Relaxed structures: Pnna GeAsSe(001) on F-43m CdTe(110)

3 cells of GeAsSe(001) on 5 of CdTe(110), with [110] along [1-11]; the film is strained by +1.3% and −4.5% in the plane and +1.7% along its normal. The learned potential PET-MAD placed the film on the substrate, for up to three pairs of terminations. DFT then relaxed up to 6 Å on each side of the interface, with the rest of the substrate held and the rest of the film rigid, and the same atoms of each slab alone.

The strained slab of Pnna GeAsSe(001) alone (48 As, 48 Ge and 48 Se atoms), relaxed in r2SCAN+rVV10:
144
Lattice="-9.2304 6.5269 0 -4.6152 -13.0538 0 0 0 34.56" pbc="T T F"
Se -4.397 -8.828 6.519
Se -10.495 -4.222 6.518
Se -5.879 -2.047 6.518
Se -9.012 -0.127 6.519
Se -1.264 0.129 6.518
Se -4.397 2.049 6.519
As -7.858 -7.687 6.765
As -11.649 -7.544 6.764
As -3.242 -5.511 6.766
As -7.034 -5.368 6.765
As -2.419 -3.192 6.764
As -7.858 3.191 6.766
Ge -12.061 -3.262 8.002
Ge -7.445 -1.087 8.002
Ge -2.83 1.089 8.002
Ge -6.098 -8.626 8.177
Ge -13.408 -6.603 8.176
Ge -8.794 -4.427 8.176
Ge -4.178 -2.252 8.176
Ge -10.713 0.074 8.177
Ge -6.098 2.251 8.177
Ge -9.754 -7.615 8.362
Ge -5.138 -5.439 8.362
Ge -9.754 3.262 8.361
As -6.316 -10.533 9.637
As -13.189 -4.696 9.635
As -8.574 -2.521 9.636
As -10.931 -1.832 9.637
As -3.958 -0.345 9.635
As -6.316 0.344 9.637
Se -5.265 -7.215 9.877
Se -9.629 -5.837 9.877
Se -5.014 -3.661 9.876
Se -9.879 1.485 9.877
Se -5.265 3.663 9.877
Se -9.629 5.04 9.875
Se -7.546 -8.299 12.6
Se -11.959 -6.937 12.601
Se -2.93 -6.123 12.6
Se -7.344 -4.761 12.601
Se -2.728 -2.586 12.601
Se -7.546 2.58 12.6
As -4.006 -9.431 12.831
As -10.872 -3.631 12.83
As -6.257 -1.455 12.83
As -8.622 -0.729 12.831
As -1.641 0.721 12.83
As -4.006 1.447 12.831
Ge -7.437 -6.53 14.129
Ge -2.822 -4.355 14.129
Ge -7.437 4.348 14.129
Ge -8.377 -9.708 14.303
Ge -3.762 -7.533 14.303
Ge -11.119 -5.528 14.301
Ge -6.504 -3.353 14.301
Ge -1.889 -1.177 14.301
Ge -8.377 1.17 14.303
Ge -5.132 -10.883 14.45
Ge -9.747 -2.181 14.45
Ge -5.132 -0.005 14.45
As -10.15 -8.781 15.727
As -5.535 -6.605 15.727
As -9.341 -6.456 15.718
As -4.726 -4.28 15.718
As -10.15 2.097 15.727
As -9.341 4.423 15.718
Se -6.665 -9.893 15.956
Se -12.822 -5.331 15.96
Se -8.206 -3.155 15.96
Se -11.28 -1.19 15.956
Se -3.591 -0.98 15.96
Se -6.665 0.985 15.956
Se -4.361 -8.807 18.604
Se -10.518 -4.237 18.601
Se -5.902 -2.062 18.601
Se -8.977 -0.105 18.604
Se -1.287 0.114 18.601
Se -4.361 2.071 18.604
As -7.845 -7.693 18.837
As -11.655 -7.54 18.846
As -3.229 -5.517 18.837
As -7.04 -5.364 18.846
As -2.424 -3.189 18.846
As -7.845 3.185 18.837
Ge -12.06 -3.269 20.114
Ge -7.445 -1.094 20.114
Ge -2.83 1.082 20.114
Ge -6.073 -8.627 20.258
Ge -13.432 -6.614 20.261
Ge -8.817 -4.439 20.261
Ge -4.202 -2.263 20.261
Ge -10.688 0.076 20.258
Ge -6.073 2.251 20.258
Ge -9.749 -7.617 20.431
Ge -5.134 -5.442 20.431
Ge -9.749 3.261 20.431
As -6.32 -10.522 21.737
As -13.187 -4.717 21.733
As -8.572 -2.542 21.733
As -10.936 -1.819 21.737
As -3.957 -0.366 21.733
As -6.32 0.356 21.737
Se -5.236 -7.213 21.956
Se -9.656 -5.849 21.959
Se -5.041 -3.673 21.959
Se -9.852 1.49 21.956
Se -5.236 3.666 21.956
Se -9.656 5.029 21.959
Se -7.566 -8.296 24.682
Se -11.956 -6.933 24.684
Se -2.95 -6.12 24.682
Se -7.341 -4.757 24.684
Se -2.725 -2.581 24.684
Se -7.566 2.582 24.682
As -4.015 -9.432 24.929
As -10.878 -3.625 24.924
As -6.263 -1.45 24.924
As -8.63 -0.729 24.929
As -1.647 0.726 24.924
As -4.015 1.447 24.929
Ge -7.45 -6.526 26.205
Ge -2.834 -4.351 26.205
Ge -7.45 4.352 26.205
Ge -8.396 -9.702 26.388
Ge -3.781 -7.527 26.388
Ge -11.12 -5.525 26.388
Ge -6.504 -3.349 26.388
Ge -1.889 -1.174 26.388
Ge -8.396 1.176 26.388
Ge -5.144 -10.88 26.549
Ge -9.759 -2.177 26.549
Ge -5.144 -0.001 26.549
As -10.164 -8.774 27.802
As -5.549 -6.598 27.802
As -9.349 -6.455 27.802
As -4.734 -4.279 27.802
As -10.164 2.104 27.802
As -9.349 4.423 27.802
Se -6.698 -9.928 28.048
Se -11.313 -1.226 28.048
Se -6.698 0.95 28.048
Se -12.814 -5.296 28.051
Se -8.198 -3.12 28.051
Se -3.583 -0.945 28.051
